Relaxed structures from a DFT study of these cases:
- an inhibitor layer of iodoethane (bound by EtI → C2H5* + I*) on amorphous HfO2 with 6.7 OH per nm²
- a full inhibitor layer of iodoethane (bound by EtI → C2H5* + I*) on amorphous HfO2 with 6.7 OH per nm²

They can include metastable forms and reference structures, such as a clean host or a free molecule. Learned potentials proposed many of the starting structures, and made any amorphous part.

A slab (C2H19Hf28IO63), relaxed in r2SCAN+rVV10 with the first 49 atoms held:
113
Lattice="11.0452 0 0 -0.3012 10.8186 0 0 0 30" pbc="T T F"
H 3.936 6.808 6
O 4.147 7.473 6.655
H 0.503 1.544 7.021
H 2.618 3.776 7.005
O 1.034 0.885 7.479
O 1.971 3.436 7.627
H 6.892 8.544 7.691
O 1.544 9.102 7.87
O 9.528 8.735 8.066
Hf 3.057 7.979 8.209
H 4.377 10.627 8.22
O 2.018 6.307 8.3
O 4.565 9.685 8.312
O 6.901 8.257 8.61
Hf -0.088 9.996 8.559
O 10.165 4.413 8.75
Hf 2.333 1.742 8.914
O 4.261 1.958 8.916
Hf 1.026 4.792 8.981
H 6.879 6.044 8.958
O 9.872 0.572 9.287
O 6.962 5.309 9.578
O 7.571 2.533 9.751
Hf 8.725 8.243 9.782
O 1.72 0.124 9.932
Hf 5.617 9.168 10.042
O 1.548 3.061 10.13
Hf 8.717 4.309 10.109
O 3.958 7.954 10.117
Hf 5.618 2.347 10.356
O 9.403 6.454 10.389
O 10.53 9.066 10.431
O 5.564 0.263 10.567
Hf 8.797 1.012 10.78
O 7.66 9.826 10.836
O 0.983 5.385 10.872
O 5.046 4.194 10.951
O 6.887 7.56 10.973
O 9.74 2.813 11.216
Hf 6.206 5.764 11.69
O 1.466 8.172 11.661
Hf 0.733 10.249 11.7
Hf -0.152 6.857 11.828
Hf 0.517 3.438 11.92
O 7.726 4.499 11.956
O 4.279 2.079 12.061
O 6.846 1.814 12.203
Hf 3.387 7.977 12.179
O 5.192 9.052 12.168
O 9.968 0.184 12.261
O 1.004 1.496 12.36
O 4.177 6.139 12.356
O 10.281 5.046 12.601
O 2.784 10.189 12.575
Hf 5.152 0.309 12.651
Hf 4.034 3.945 12.802
O 9.409 8.114 12.818
Hf 7.38 8.692 12.753
O 2.057 4.091 13.152
O 6.786 6.878 13.45
O 6.703 10.464 13.495
Hf 7.433 3.167 13.597
O 5.787 4.371 13.611
O 0.438 9.911 13.735
O 0.418 6.851 13.92
Hf 10.755 1.065 13.994
O -0.053 3.148 14.186
O 8.828 1.77 14.311
O 3.008 8.098 14.258
O 4.463 0.091 14.559
O 3.829 2.749 14.599
Hf 10.273 5.139 14.588
O 8.297 4.725 14.847
Hf 10.152 8.624 14.758
Hf 2.255 10.094 14.76
O 7.884 8.729 14.902
O 6.466 1.92 14.992
H 5.598 5.177 14.997
O 1.525 1.212 15.087
Hf 1.892 3.312 15.066
Hf 7.824 0.201 15.161
O 3.243 5.174 15.304
Hf 7.509 6.661 15.353
Hf 1.92 6.821 15.388
O 9.557 10.528 15.377
O 9.536 6.839 15.601
O 0.798 4.981 15.834
O 5.758 5.632 15.882
O 0.974 8.622 15.868
Hf 4.715 1.578 15.952
O 6.425 0.159 16.732
O 3.08 10.814 16.702
O 2.953 3.036 16.947
H 6.357 3.393 17.121
Hf 4.159 4.95 17.072
O 5.414 3.212 17.195
O 2.948 6.75 17.227
H 5.876 10.167 17.188
O 7.259 7.277 17.314
H 2.72 0.145 17.385
H 8.654 8.785 17.486
H 2.568 2.924 17.832
H 6.306 6.602 18.012
H 2.749 7.165 18.07
C 8.124 8.063 18.123
H 9.745 6.648 18.187
O 5.504 5.996 18.394
H 7.51 8.649 18.82
C 9.116 7.206 18.882
H 5.36 6.029 19.343
H 8.597 6.497 19.53
H 9.76 7.828 19.506
I 2.948 4.542 19.81
